Relaxed point defects in Lu2Te3 (R-3)

Each is one defect in a periodic cell, named by the atoms that it adds and removes. Nearby atoms may have rearranged, and its site needn't be the most stable one. Unless it was free, the lattice is the bulk crystal's, which may come from another functional.

One interstitial H atom (HLu20Te30, charge +1), loosely relaxed in r2SCAN:
51
Lattice="0 -8.5845 -7.0875 11.1516 -6.4384 0 -3.7172 -10.7306 7.0875" pbc="T T T"
Lu 7.426 -12.873 -6.9
Te 1.285 -10.691 -5.357
Te 8.692 -15.109 -5.342
Te 4.876 -12.859 -5.333
Lu 0.016 -4.403 -3.597
Lu 7.436 -17.156 -3.487
Lu 3.708 -10.733 -3.533
H 8.497 -8.2 -2.105
Te 10.169 -8.526 -1.822
Te 6.19 -19.246 -1.741
Te 2.431 -17.23 -1.745
Te -1.141 -15.051 -1.746
Te 6.277 -15.046 -1.727
Te 2.48 -12.807 -1.736
Te 9.891 -12.799 -1.726
Te -1.301 -10.79 -1.72
Te 6.137 -10.761 -1.718
Te 2.55 -8.604 -1.744
Te 6.195 -6.392 -1.742
Te 2.355 -4.303 -1.718
Lu 7.465 -21.449 -0.185
Lu 3.73 -15.032 -0.156
Lu 0.009 -8.603 -0.156
Lu 3.724 -19.318 0.002
Lu 0.013 -12.886 0.01
Lu 7.417 -12.88 0.018
Lu 7.325 -8.594 -0.045
Lu 3.706 -6.438 0.005
Lu -3.668 -19.219 0.095
Lu 0.059 -17.164 0.166
Lu 7.438 -17.176 0.205
Lu 3.694 -10.733 0.185
Lu -0.009 -4.371 0.238
Te 5.039 -21.41 1.748
Te 1.264 -19.397 1.76
Te 4.885 -17.153 1.768
Te -2.465 -17.14 1.774
Te 1.323 -14.97 1.755
Te 8.741 -14.965 1.75
Te -2.456 -12.977 1.752
Te 4.964 -12.944 1.76
Te 1.164 -10.713 1.766
Te 8.589 -10.694 1.757
Te 4.98 -8.522 1.795
Te 1.27 -6.532 1.774
Lu 3.735 -15.014 3.553
Lu -0.009 -8.605 3.555
Te 6.138 -15.087 5.379
Te 2.555 -12.914 5.351
Te -1.248 -10.659 5.371
Lu 0.017 -12.874 6.938

One interstitial H atom (HLu20Te30, charge -1), relaxed in r2SCAN:
51
Lattice="0 -8.5845 -7.0875 11.1516 -6.4384 0 -3.7172 -10.7306 7.0875" pbc="T T T"
Lu 7.415 -12.881 -6.923
Te 8.694 -15.082 -5.342
Te 1.247 -10.586 -5.234
Te 5.038 -12.839 -5.148
Lu 7.435 -17.202 -3.595
Lu 3.711 -10.651 -3.486
Te 2.495 -4.359 -2.126
Te 6.151 -19.24 -1.783
Te -1.169 -15.077 -1.764
Te 6.296 -15.031 -1.758
Te 2.391 -17.218 -1.741
Te 2.48 -12.766 -1.715
Te 9.958 -12.786 -1.698
Te -1.323 -10.782 -1.737
Te 6.141 -10.761 -1.708
Te 10.031 -8.634 -1.734
Te 2.58 -8.544 -1.669
Te 6.134 -6.337 -1.709
Lu 7.422 -21.462 -0.211
Lu 3.746 -15.02 -0.194
Lu 0.013 -8.601 -0.152
Lu 7.465 -8.555 -0.18
Lu 3.589 -2.432 -0.058
Lu 3.674 -19.332 -0.031
Lu -0.018 -12.887 -0.023
Lu 7.474 -12.841 0.024
Lu 7.396 -17.162 0.138
Lu 3.59 -6.159 0.096
Lu 0.349 -4.294 0.15
Lu -0.021 -17.205 0.173
Lu 3.738 -10.674 0.215
H 2.49 -4.331 0.547
Te 5.01 -21.392 1.704
Te 1.226 -19.435 1.709
Te -2.586 -17.137 1.699
Te 4.853 -17.15 1.733
Te 1.309 -14.979 1.694
Te 8.716 -14.995 1.737
Te 4.969 -12.951 1.75
Te -2.502 -12.948 1.686
Te 8.699 -10.665 1.695
Te 5.034 -8.448 1.714
Te 1.161 -10.747 1.751
Te 1.194 -6.604 1.835
Lu 7.389 -21.456 3.51
Lu 3.678 -15.024 3.55
Lu -0.064 -8.693 3.579
Te 6.11 -15.084 5.334
Te 2.469 -12.943 5.378
Te -1.227 -10.759 5.402
Lu 7.426 -17.181 7.066

One interstitial H atom (HLu20Te30, atomic moments summing to 0.6 μB), loosely relaxed in r2SCAN:
51
Lattice="0 -8.5845 -7.0875 11.1516 -6.4384 0 -3.7172 -10.7306 7.0875" pbc="T T T"
Lu 0.02 -8.554 -7.036
Lu 7.434 -12.869 -6.893
Te 8.707 -15.082 -5.313
Te 4.883 -12.849 -5.319
Te 1.314 -10.68 -5.338
Lu 0.034 -4.336 -3.553
Lu 7.44 -17.163 -3.54
Lu 3.732 -10.733 -3.518
H 8.098 -8.53 -2.073
Te 10.136 -8.567 -1.768
Te 6.197 -19.236 -1.731
Te 2.429 -17.22 -1.733
Te -1.149 -15.045 -1.74
Te 6.284 -15.044 -1.735
Te 2.479 -12.805 -1.728
Te 9.903 -12.796 -1.73
Te -1.298 -10.784 -1.726
Te 6.126 -10.786 -1.708
Te 2.561 -8.605 -1.736
Te 6.179 -6.325 -1.711
Te 2.416 -4.345 -1.72
Lu 7.455 -21.455 -0.165
Lu 3.736 -15.028 -0.156
Lu 0.014 -8.592 -0.156
Lu 7.467 -8.565 -0.145
Lu 3.73 -19.307 0.017
Lu 0.016 -12.873 0.01
Lu 7.43 -12.865 0.014
Lu 3.734 -6.442 0.016
Lu 0.026 -17.166 0.167
Lu 7.441 -17.16 0.18
Lu 3.728 -10.719 0.185
Lu 0.002 -4.305 0.196
Te 1.324 -14.968 1.748
Te 8.751 -14.962 1.744
Te 5.042 -21.397 1.76
Te 1.258 -19.39 1.758
Te -2.506 -17.139 1.762
Te 4.895 -17.141 1.772
Te -2.455 -12.956 1.754
Te 4.971 -12.948 1.762
Te 1.175 -10.706 1.762
Te 8.615 -10.699 1.761
Te 5.03 -8.526 1.754
Te 1.261 -6.516 1.758
Lu 3.73 -15.015 3.568
Lu 0.009 -8.59 3.553
Te 6.139 -15.074 5.381
Te 2.564 -12.892 5.361
Te -1.244 -10.654 5.358
Lu 0.013 -12.879 6.931
